Relaxed structures from a DFT study of Sn on Rh's site at the 1/2⟨110⟩ edge dislocation in Rh (Fm-3m)

They can include metastable forms and reference structures, such as a clean host or a free molecule. Learned potentials proposed many of the starting structures, and made any amorphous part.

The defect in the dipole's cell (Rh743Sn), relaxed in PBEsol with the first 500 atoms held:
744
Lattice="41.6992 0 0 0.0692 26.1953 2.3156 0 0 9.2623" pbc="T T T"
Rh 16.78 1.034 0.742
Rh 36.153 1.019 0.745
Rh 14 1.176 0.719
Rh 38.925 1.153 0.724
Rh 0.006 1.285 0.7
Rh 11.214 1.309 0.691
Rh 2.791 1.379 0.671
Rh 5.601 1.407 0.656
Rh 8.422 1.389 0.664
Rh 30.493 7.317 0.715
Rh 33.156 7.396 0.716
Rh 35.806 7.503 0.72
Rh 38.43 7.634 0.739
Rh 25.084 0.738 0.801
Rh 27.861 0.737 0.801
Rh 22.314 0.795 0.788
Rh 30.628 0.792 0.788
Rh 19.55 0.901 0.766
Rh 33.389 0.894 0.767
Rh 14.578 7.658 0.751
Rh 12.017 7.824 0.811
Rh 41.007 7.792 0.788
Rh 1.848 7.905 0.868
Rh 4.384 7.889 0.949
Rh 9.481 7.899 0.9
Rh 6.939 7.875 0.963
Rh 7.033 3.547 1.344
Rh 12.718 3.399 1.441
Rh 1.308 3.503 1.411
Rh 9.903 3.521 1.391
Rh 4.162 3.551 1.354
Rh 23.738 2.932 1.529
Rh 26.478 2.904 1.532
Rh 29.216 2.93 1.529
Rh 20.998 3.008 1.517
Rh 31.953 3.004 1.519
Rh 18.252 3.119 1.499
Rh 34.696 3.109 1.502
Rh 37.447 3.234 1.481
Rh 15.493 3.253 1.474
Rh 40.213 3.371 1.452
Rh 31.776 9.541 1.483
Rh 34.407 9.638 1.492
Rh 37.022 9.764 1.509
Rh 13.395 9.936 1.548
Rh 39.62 9.91 1.537
Rh 34.248 16.243 1.51
Rh 36.844 16.389 1.54
Rh 0.509 10.043 1.577
Rh 3.093 10.103 1.615
Rh 5.663 10.103 1.632
Rh 8.229 10.099 1.623
Rh 10.809 10.058 1.59
Rh 39.457 16.518 1.558
Rh 0.388 16.619 1.567
Rh 10.941 16.633 1.568
Rh 3.026 16.684 1.574
Rh 5.665 16.708 1.577
Rh 8.304 16.691 1.575
Rh 5.607 5.671 1.94
Rh 2.731 5.662 2.002
Rh 8.459 5.662 1.965
Rh 11.401 5.601 2.108
Rh 16.992 5.339 2.244
Rh 35.967 5.327 2.25
Rh 14.24 5.472 2.208
Rh 38.702 5.452 2.223
Rh 41.498 5.583 2.156
Rh 7.062 25.436 2.25
Rh 22.426 5.138 2.272
Rh 25.132 5.09 2.277
Rh 27.836 5.09 2.277
Rh 30.541 5.136 2.273
Rh 19.714 5.225 2.262
Rh 33.25 5.219 2.264
Rh 33.052 11.78 2.257
Rh 35.662 11.901 2.276
Rh 38.263 12.043 2.299
Rh 12.157 12.201 2.336
Rh 40.862 12.181 2.328
Rh 35.438 18.519 2.309
Rh 38.056 18.652 2.33
Rh 1.667 18.846 2.336
Rh 40.704 18.763 2.335
Rh 4.334 18.893 2.336
Rh 7.002 18.897 2.336
Rh 9.669 18.858 2.336
Rh 34.92 25 2.33
Rh 37.693 25.135 2.309
Rh 15.367 25.154 2.306
Rh 12.598 25.284 2.283
Rh 40.458 25.262 2.287
Rh 1.52 25.368 2.266
Rh 4.286 25.429 2.251
Rh 9.834 25.385 2.261
Rh 1.765 12.274 2.36
Rh 4.365 12.309 2.383
Rh 6.959 12.308 2.386
Rh 9.555 12.281 2.368
Rh 29.353 24.784 2.384
Rh 32.139 24.871 2.355
Rh 15.391 1.105 3.046
Rh 37.538 1.086 3.05
Rh 12.607 1.247 3.021
Rh 40.314 1.221 3.028
Rh 1.398 1.339 3
Rh 4.191 1.401 2.976
Rh 7.014 1.404 2.972
Rh 9.82 1.358 2.991
Rh 29.16 7.291 3.031
Rh 31.826 7.352 3.031
Rh 34.484 7.447 3.033
Rh 15.878 7.583 3.05
Rh 37.122 7.566 3.042
Rh 34.305 14.039 3.05
Rh 26.473 0.73 3.118
Rh 20.932 0.843 3.093
Rh 23.698 0.76 3.112
Rh 29.246 0.758 3.112
Rh 32.009 0.839 3.093
Rh 18.166 0.966 3.069
Rh 34.77 0.955 3.071
Rh 13.291 7.742 3.093
Rh 39.725 7.71 3.074
Rh 0.58 7.864 3.14
Rh 36.904 14.182 3.078
Rh 39.507 14.319 3.099
Rh 0.423 14.427 3.116
Rh 10.9 14.44 3.12
Rh 3.044 14.491 3.131
Rh 5.663 14.512 3.139
Rh 8.281 14.496 3.134
Rh 36.52 20.767 3.131
Rh 39.245 20.887 3.111
Rh 0.26 20.987 3.099
Rh 11.084 21.003 3.098
Rh 2.967 21.057 3.092
Rh 5.671 21.086 3.089
Rh 8.376 21.067 3.091
Rh 3.115 7.908 3.229
Rh 10.748 7.88 3.169
Rh 33.753 20.635 3.176
Rh 5.66 7.875 3.282
Rh 8.213 7.888 3.255
Rh 2.727 3.541 3.696
Rh 5.598 3.55 3.658
Rh 8.47 3.543 3.677
Rh 11.318 3.47 3.736
Rh 25.108 2.911 3.847
Rh 27.847 2.91 3.847
Rh 22.369 2.965 3.84
Rh 30.584 2.962 3.841
Rh 19.627 3.06 3.824
Rh 33.324 3.054 3.827
Rh 16.875 3.184 3.803
Rh 36.07 3.17 3.808
Rh 14.108 3.325 3.774
Rh 38.828 3.302 3.783
Rh 41.604 3.441 3.75
Rh 33.093 9.586 3.803
Rh 35.717 9.698 3.815
Rh 38.323 9.835 3.837
Rh 35.545 16.317 3.842
Rh 1.567 23.199 3.843
Rh 9.782 23.215 3.841
Rh 4.304 23.256 3.836
Rh 7.043 23.263 3.835
Rh 12.102 10.006 3.884
Rh 40.914 9.983 3.872
Rh 1.802 10.084 3.913
Rh 4.38 10.106 3.942
Rh 6.945 10.101 3.946
Rh 9.517 10.087 3.924
Rh 38.149 16.457 3.866
Rh 40.77 16.573 3.879
Rh 1.706 16.656 3.886
Rh 4.346 16.701 3.892
Rh 6.985 16.704 3.892
Rh 9.623 16.667 3.887
Rh 32.239 22.713 3.938
Rh 35.018 22.852 3.903
Rh 37.778 22.985 3.877
Rh 12.524 23.124 3.856
Rh 40.526 23.104 3.858
Rh 9.921 5.642 4.338
Rh 4.181 5.672 4.271
Rh 7.027 5.668 4.258
Rh 1.252 5.631 4.398
Rh 15.623 5.404 4.545
Rh 12.839 5.542 4.488
Rh 40.089 5.519 4.515
Rh 23.779 5.109 4.591
Rh 26.484 5.084 4.593
Rh 29.188 5.107 4.591
Rh 21.071 5.178 4.583
Rh 31.895 5.173 4.585
Rh 18.355 5.279 4.57
Rh 34.607 5.27 4.573
Rh 37.33 5.388 4.554
Rh 34.359 11.836 4.581
Rh 36.964 11.971 4.602
Rh 39.562 12.115 4.629
Rh 34.145 18.441 4.602
Rh 36.742 18.589 4.638
Rh 39.378 18.711 4.65
Rh 16.755 25.083 4.633
Rh 36.308 25.068 4.635
Rh 13.981 25.221 4.61
Rh 39.076 25.2 4.614
Rh 0.14 25.319 4.592
Rh 11.216 25.34 4.587
Rh 2.901 25.405 4.573
Rh 5.673 25.44 4.565
Rh 8.449 25.417 4.569
Rh 0.464 12.235 4.659
Rh 10.856 12.248 4.668
Rh 3.066 12.298 4.689
Rh 5.662 12.311 4.703
Rh 8.256 12.3 4.695
Rh 0.334 18.808 4.651
Rh 11.001 18.823 4.651
Rh 3 18.874 4.652
Rh 5.669 18.9 4.652
Rh 8.336 18.883 4.652
Rh 30.748 24.82 4.686
Rh 33.53 24.933 4.658
Rh 0.006 1.285 5.331
Rh 11.214 1.309 5.322
Rh 2.791 1.379 5.302
Rh 5.601 1.407 5.287
Rh 8.422 1.389 5.295
Rh 30.493 7.317 5.347
Rh 33.156 7.396 5.347
Rh 25.084 0.738 5.432
Rh 27.861 0.737 5.432
Rh 22.314 0.795 5.419
Rh 30.628 0.792 5.419
Rh 19.55 0.901 5.397
Rh 33.389 0.894 5.398
Rh 16.78 1.034 5.373
Rh 36.153 1.019 5.376
Rh 14 1.176 5.35
Rh 38.925 1.153 5.355
Rh 35.806 7.503 5.351
Rh 38.43 7.634 5.37
Rh 14.578 7.658 5.382
Rh 12.017 7.824 5.443
Rh 41.007 7.792 5.419
Rh 35.604 14.11 5.38
Rh 38.204 14.253 5.405
Rh 40.813 14.378 5.423
Rh 1.733 14.465 5.44
Rh 9.59 14.474 5.443
Rh 37.885 20.829 5.435
Rh 40.603 20.94 5.42
Rh 1.614 21.026 5.41
Rh 9.729 21.04 5.409
Rh 12.44 20.958 5.419
Rh 4.32 21.077 5.406
Rh 7.023 21.083 5.405
Rh 1.848 7.905 5.5
Rh 9.481 7.899 5.531
Rh 4.354 14.506 5.452
Rh 6.972 14.509 5.454
Rh 35.145 20.702 5.464
Rh 4.384 7.889 5.58
Rh 6.939 7.875 5.594
Rh 1.308 3.503 6.042
Rh 7.033 3.547 5.975
Rh 9.903 3.521 6.022
Rh 4.162 3.551 5.985
Rh 20.998 3.008 6.148
Rh 18.252 3.119 6.13
Rh 34.696 3.109 6.133
Rh 37.447 3.234 6.112
Rh 15.493 3.252 6.105
Rh 12.718 3.399 6.072
Rh 40.213 3.371 6.083
Rh 31.776 9.541 6.114
Rh 34.407 9.638 6.123
Rh 37.022 9.764 6.14
Rh 34.248 16.243 6.141
Rh 5.673 23.266 6.15
Rh 23.738 2.932 6.16
Rh 26.478 2.904 6.163
Rh 29.216 2.93 6.161
Rh 31.953 3.004 6.15
Rh 13.395 9.936 6.179
Rh 39.62 9.91 6.169
Rh 0.509 10.043 6.208
Rh 3.093 10.103 6.246
Rh 10.809 10.058 6.221
Rh 36.844 16.389 6.171
Rh 39.457 16.518 6.189
Rh 0.388 16.619 6.198
Rh 10.941 16.633 6.199
Rh 3.026 16.684 6.205
Rh 5.665 16.708 6.208
Rh 8.304 16.691 6.206
Rh 33.633 22.782 6.235
Rh 36.4 22.92 6.205
Rh 39.153 23.047 6.183
Rh 13.897 23.066 6.181
Rh 0.198 23.155 6.166
Rh 2.935 23.233 6.154
Rh 8.413 23.245 6.153
Rh 11.152 23.174 6.163
Rh 5.663 10.103 6.263
Rh 8.229 10.099 6.254
Rh 2.731 5.662 6.633
Rh 5.607 5.671 6.571
Rh 8.459 5.662 6.597
Rh 11.401 5.601 6.739
Rh 14.24 5.472 6.839
Rh 41.498 5.583 6.787
Rh 22.426 5.138 6.903
Rh 25.132 5.09 6.908
Rh 27.836 5.09 6.908
Rh 30.541 5.136 6.904
Rh 19.714 5.225 6.893
Rh 33.25 5.219 6.895
Rh 16.992 5.339 6.875
Rh 35.967 5.327 6.881
Rh 38.702 5.452 6.854
Rh 33.052 11.78 6.888
Rh 35.662 11.901 6.907
Rh 38.263 12.043 6.93
Rh 35.438 18.519 6.94
Rh 37.693 25.135 6.94
Rh 15.367 25.154 6.937
Rh 12.598 25.284 6.914
Rh 40.458 25.262 6.919
Rh 1.52 25.368 6.897
Rh 4.286 25.429 6.883
Rh 7.062 25.436 6.881
Rh 9.834 25.385 6.892
Rh 12.157 12.201 6.967
Rh 40.862 12.181 6.959
Rh 1.765 12.274 6.991
Rh 4.365 12.309 7.014
Rh 6.959 12.308 7.017
Rh 9.555 12.281 6.999
Rh 38.056 18.652 6.961
Rh 1.667 18.846 6.967
Rh 40.704 18.763 6.967
Rh 4.334 18.893 6.967
Rh 7.002 18.897 6.967
Rh 9.669 18.858 6.967
Rh 29.353 24.784 7.015
Rh 32.139 24.871 6.986
Rh 34.92 25 6.961
Rh 1.398 1.339 7.631
Rh 4.191 1.401 7.607
Rh 7.014 1.404 7.603
Rh 9.82 1.358 7.622
Rh 26.473 0.73 7.749
Rh 20.932 0.843 7.724
Rh 23.698 0.76 7.743
Rh 29.246 0.758 7.742
Rh 32.009 0.839 7.724
Rh 18.166 0.966 7.7
Rh 34.77 0.955 7.702
Rh 15.391 1.105 7.677
Rh 37.538 1.086 7.681
Rh 12.607 1.247 7.652
Rh 40.314 1.221 7.659
Rh 29.16 7.291 7.662
Rh 31.826 7.352 7.662
Rh 34.484 7.447 7.663
Rh 15.878 7.583 7.681
Rh 37.122 7.566 7.673
Rh 13.291 7.742 7.723
Rh 39.725 7.71 7.705
Rh 34.305 14.039 7.682
Rh 36.904 14.182 7.709
Rh 39.507 14.319 7.73
Rh 0.423 14.427 7.747
Rh 39.245 20.887 7.742
Rh 0.26 20.987 7.73
Rh 11.084 21.003 7.729
Rh 2.967 21.057 7.723
Rh 5.671 21.086 7.721
Rh 8.376 21.067 7.722
Rh 0.58 7.864 7.771
Rh 10.748 7.88 7.8
Rh 10.9 14.44 7.751
Rh 3.044 14.491 7.762
Rh 5.663 14.512 7.77
Rh 8.281 14.496 7.765
Rh 33.753 20.635 7.808
Rh 36.52 20.767 7.763
Rh 3.115 7.909 7.86
Rh 5.66 7.875 7.913
Rh 8.213 7.888 7.885
Rh 2.727 3.541 8.327
Rh 5.598 3.55 8.288
Rh 8.47 3.543 8.308
Rh 16.874 3.183 8.434
Rh 36.07 3.17 8.439
Rh 14.108 3.325 8.405
Rh 38.828 3.302 8.414
Rh 41.604 3.441 8.381
Rh 11.318 3.469 8.366
Rh 33.093 9.586 8.434
Rh 35.717 9.698 8.446
Rh 25.108 2.911 8.478
Rh 27.847 2.91 8.478
Rh 22.369 2.965 8.471
Rh 30.584 2.962 8.472
Rh 19.627 3.06 8.455
Rh 33.324 3.054 8.457
Rh 38.323 9.835 8.468
Rh 12.102 10.006 8.515
Rh 40.914 9.983 8.503
Rh 1.802 10.084 8.544
Rh 35.545 16.317 8.473
Rh 38.149 16.457 8.497
Rh 40.77 16.573 8.51
Rh 1.706 16.656 8.517
Rh 4.346 16.701 8.523
Rh 6.985 16.704 8.523
Rh 9.623 16.667 8.518
Rh 35.018 22.852 8.534
Rh 37.778 22.985 8.508
Rh 12.524 23.124 8.487
Rh 40.526 23.104 8.489
Rh 1.567 23.199 8.474
Rh 9.782 23.215 8.472
Rh 4.304 23.256 8.467
Rh 7.043 23.263 8.466
Rh 4.38 10.106 8.573
Rh 6.945 10.101 8.577
Rh 9.517 10.087 8.555
Rh 32.239 22.713 8.569
Rh 4.181 5.672 8.902
Rh 7.027 5.668 8.889
Rh 1.251 5.631 9.029
Rh 9.921 5.642 8.969
Rh 12.839 5.542 9.119
Rh 40.089 5.519 9.145
Rh 23.779 5.109 9.221
Rh 26.484 5.084 9.224
Rh 29.188 5.107 9.222
Rh 21.071 5.178 9.214
Rh 31.895 5.173 9.216
Rh 18.355 5.279 9.201
Rh 34.607 5.27 9.204
Rh 15.623 5.404 9.176
Rh 37.33 5.388 9.185
Rh 34.359 11.836 9.212
Rh 36.964 11.971 9.233
Rh 34.145 18.441 9.233
Rh 13.981 25.221 9.241
Rh 39.076 25.2 9.245
Rh 0.14 25.319 9.223
Rh 11.216 25.34 9.218
Rh 2.901 25.405 9.204
Rh 5.673 25.44 9.196
Rh 8.449 25.417 9.2
Rh 39.562 12.115 9.259
Rh 0.464 12.235 9.29
Rh 10.856 12.248 9.299
Rh 3.066 12.298 9.32
Rh 5.662 12.311 9.334
Rh 8.256 12.3 9.326
Rh 36.742 18.589 9.269
Rh 39.378 18.711 9.28
Rh 0.334 18.808 9.282
Rh 11.001 18.823 9.282
Rh 3 18.874 9.282
Rh 5.669 18.9 9.283
Rh 8.336 18.883 9.282
Rh 30.748 24.82 9.317
Rh 33.53 24.933 9.288
Rh 16.755 25.083 9.264
Rh 36.308 25.068 9.266
Rh 35.604 14.11 10.011
Rh 38.204 14.253 10.035
Rh 1.614 21.026 10.041
Rh 9.729 21.04 10.04
Rh 12.44 20.958 10.05
Rh 4.32 21.078 10.036
Rh 7.023 21.083 10.036
Rh 40.813 14.378 10.054
Rh 1.733 14.465 10.071
Rh 4.354 14.506 10.083
Rh 6.972 14.509 10.085
Rh 9.59 14.474 10.074
Rh 35.145 20.702 10.095
Rh 37.885 20.829 10.066
Rh 40.603 20.94 10.051
Rh 36.4 22.92 10.836
Rh 39.153 23.047 10.813
Rh 13.897 23.066 10.812
Rh 0.198 23.155 10.796
Rh 2.935 23.233 10.785
Rh 8.413 23.245 10.784
Rh 11.152 23.174 10.794
Rh 5.673 23.266 10.781
Rh 33.633 22.782 10.866
Rh 22.492 7.317 0.716
Rh 25.159 7.274 0.715
Rh 27.826 7.274 0.715
Rh 19.831 7.4 0.718
Rh 17.188 7.515 0.725
Rh 29.083 16.067 1.434
Rh 21.222 9.539 1.485
Rh 23.861 9.478 1.478
Rh 26.499 9.462 1.474
Rh 29.138 9.481 1.477
Rh 18.596 9.647 1.496
Rh 15.986 9.781 1.515
Rh 21.339 16.124 1.501
Rh 23.95 16.074 1.462
Rh 31.663 16.115 1.469
Rh 18.764 16.252 1.509
Rh 16.17 16.404 1.539
Rh 13.564 16.535 1.556
Rh 22.69 18.283 2.146
Rh 25.238 18.301 2.086
Rh 27.794 18.289 2.094
Rh 25.194 11.664 2.23
Rh 27.813 11.662 2.229
Rh 30.433 11.698 2.241
Rh 30.331 18.263 2.171
Rh 20.144 18.374 2.232
Rh 22.575 11.681 2.255
Rh 19.958 11.785 2.258
Rh 17.349 11.912 2.277
Rh 14.752 12.063 2.304
Rh 32.868 18.359 2.255
Rh 17.581 18.529 2.3
Rh 14.97 18.67 2.326
Rh 12.328 18.78 2.334
Rh 18.145 25.013 2.33
Rh 23.723 24.792 2.385
Rh 26.545 24.769 2.398
Rh 20.931 24.878 2.358
Rh 23.825 7.29 3.032
Rh 26.492 7.269 3.03
Rh 21.16 7.354 3.032
Rh 18.507 7.455 3.035
Rh 21.308 13.928 3.024
Rh 23.912 13.871 2.998
Rh 26.507 13.861 2.977
Rh 29.103 13.869 2.989
Rh 31.705 13.924 3.018
Rh 18.708 14.045 3.046
Rh 16.112 14.196 3.077
Rh 13.512 14.337 3.101
Rh 16.528 20.784 3.134
Rh 13.798 20.906 3.111
Rh 19.303 20.648 3.193
Rh 22.22 20.541 3.337
Rh 30.873 20.531 3.306
Rh 25.126 20.512 3.417
Rh 27.957 20.499 3.417
Rh 25.241 16.074 3.735
Rh 27.8 16.067 3.736
Rh 22.541 9.508 3.796
Rh 25.181 9.466 3.79
Rh 27.819 9.466 3.79
Rh 30.458 9.506 3.795
Rh 19.908 9.59 3.804
Rh 17.288 9.71 3.819
Rh 14.689 9.857 3.845
Rh 22.65 16.092 3.758
Rh 30.372 16.08 3.764
Rh 20.046 16.18 3.799
Rh 32.956 16.172 3.805
Rh 17.466 16.328 3.839
Rh 14.87 16.473 3.863
Rh 12.253 16.589 3.878
Rh 20.828 22.716 3.945
Rh 18.038 22.864 3.906
Rh 15.275 23.004 3.877
Rh 23.675 22.639 4.001
Rh 26.546 22.628 4.027
Rh 29.411 22.626 3.994
Rh 23.957 18.298 4.422
Rh 26.514 18.3 4.396
Rh 29.063 18.267 4.443
Rh 26.506 11.658 4.541
Rh 29.123 11.675 4.549
Rh 21.412 18.301 4.498
Rh 31.597 18.294 4.531
Rh 21.264 11.736 4.569
Rh 23.887 11.675 4.555
Rh 31.744 11.733 4.564
Rh 18.649 11.844 4.58
Rh 16.049 11.986 4.605
Rh 13.454 12.137 4.635
Rh 18.869 18.446 4.59
Rh 16.281 18.604 4.632
Rh 13.652 18.729 4.647
Rh 22.326 24.825 4.688
Rh 25.131 24.774 4.709
Rh 27.955 24.77 4.708
Rh 19.539 24.94 4.658
Rh 22.492 7.318 5.346
Rh 25.159 7.273 5.346
Rh 27.826 7.276 5.346
Rh 19.83 7.4 5.348
Rh 22.611 13.897 5.32
Rh 25.214 13.863 5.297
Rh 27.806 13.862 5.297
Rh 30.405 13.889 5.318
Rh 20.004 13.976 5.349
Rh 33.007 13.975 5.35
Rh 17.188 7.516 5.356
Rh 17.409 14.12 5.379
Rh 14.813 14.27 5.405
Rh 12.206 14.394 5.426
Rh 15.161 20.848 5.436
Rh 32.338 20.574 5.541
Rh 17.908 20.714 5.472
Rh 20.748 20.578 5.568
Rh 23.704 20.539 5.702
Rh 26.539 20.504 5.742
Rh 29.4 20.506 5.695
Rh 23.955 16.088 6.02
Rh 26.512 16.071 6.044
Rh 21.223 9.537 6.115
Rh 23.86 9.476 6.108
Rh 26.499 9.462 6.105
Rh 29.139 9.481 6.108
Rh 18.596 9.648 6.127
Rh 15.986 9.78 6.146
Rh 21.345 16.129 6.06
Rh 29.084 16.066 6.059
Rh 31.664 16.115 6.099
Rh 18.766 16.246 6.132
Rh 16.171 16.403 6.165
Rh 13.564 16.535 6.187
Rh 19.43 22.785 6.238
Rh 16.655 22.935 6.206
Rh 25.117 22.639 6.335
Rh 27.978 22.622 6.332
Rh 22.241 22.666 6.286
Rh 30.834 22.656 6.278
Rh 22.681 18.345 6.745
Rh 25.231 18.3 6.721
Rh 27.793 18.284 6.727
Rh 30.331 18.263 6.8
Rh 25.203 11.646 6.857
Rh 22.575 11.693 6.872
Rh 27.816 11.661 6.86
Rh 30.434 11.698 6.872
Rh 19.95 11.767 6.885
Rh 17.346 11.913 6.908
Rh 14.752 12.062 6.935
Rh 20.144 18.354 6.873
Rh 32.867 18.36 6.886
Rh 17.581 18.527 6.931
Rh 14.97 18.67 6.956
Rh 12.328 18.78 6.965
Rh 23.725 24.792 7.017
Rh 26.545 24.769 7.028
Rh 20.932 24.877 6.988
Rh 18.147 25.011 6.96
Rh 23.927 13.837 7.611
Rh 21.294 13.891 7.639
Rh 26.511 13.86 7.609
Rh 29.106 13.867 7.62
Rh 31.706 13.925 7.65
Rh 23.825 7.29 7.662
Rh 26.493 7.268 7.661
Rh 21.16 7.354 7.663
Rh 18.506 7.453 7.666
Rh 18.705 14.044 7.679
Rh 16.111 14.195 7.708
Rh 13.511 14.337 7.732
Rh 13.799 20.906 7.742
Rh 19.312 20.641 7.823
Rh 16.529 20.783 7.766
Rh 30.873 20.531 7.937
Rh 25.129 20.521 8.046
Rh 27.961 20.5 8.046
Rh 22.239 20.558 7.975
Rh 22.541 9.506 8.427
Rh 25.18 9.463 8.423
Rh 27.819 9.466 8.422
Rh 30.458 9.506 8.427
Rh 19.907 9.585 8.437
Sn 22.649 16.097 8.389
Rh 25.256 16.077 8.364
Rh 27.81 16.066 8.367
Rh 30.368 16.081 8.394
Rh 20.03 16.182 8.435
Rh 32.955 16.171 8.436
Rh 17.288 9.71 8.451
Rh 14.688 9.857 8.477
Rh 17.457 16.329 8.47
Rh 14.874 16.472 8.494
Rh 12.255 16.589 8.509
Rh 18.039 22.862 8.535
Rh 15.275 23.003 8.508
Rh 23.68 22.646 8.634
Rh 29.411 22.626 8.625
Rh 20.826 22.721 8.572
Rh 26.548 22.629 8.658
Rh 26.521 18.301 9.026
Rh 23.975 18.347 9.063
Rh 29.068 18.269 9.075
Rh 21.264 11.727 9.198
Rh 23.886 11.669 9.182
Rh 26.503 11.659 9.174
Rh 29.122 11.675 9.181
Rh 31.744 11.733 9.195
Rh 18.652 11.844 9.213
Rh 16.05 11.986 9.237
Rh 31.599 18.293 9.162
Rh 18.86 18.441 9.22
Rh 21.405 18.36 9.15
Rh 13.454 12.136 9.266
Rh 16.277 18.606 9.264
Rh 13.651 18.728 9.277
Rh 22.326 24.827 9.32
Rh 25.134 24.775 9.342
Rh 27.956 24.771 9.34
Rh 19.538 24.941 9.289
Rh 25.207 13.867 9.927
Rh 27.804 13.864 9.926
Rh 30.404 13.889 9.95
Rh 22.609 13.85 9.98
Rh 20.01 13.982 9.979
Rh 33.006 13.975 9.981
Rh 17.41 14.122 10.009
Rh 14.813 14.27 10.037
Rh 12.206 14.394 10.057
Rh 17.911 20.716 10.103
Rh 15.16 20.848 10.068
Rh 20.737 20.611 10.21
Rh 32.336 20.574 10.173
Rh 29.399 20.506 10.327
Rh 23.684 20.539 10.353
Rh 26.537 20.506 10.372
Rh 26.512 16.074 10.681
Rh 16.655 22.936 10.837
Rh 22.24 22.672 10.921
Rh 30.834 22.656 10.91
Rh 19.428 22.792 10.871
Rh 25.117 22.636 10.97
Rh 27.977 22.623 10.965
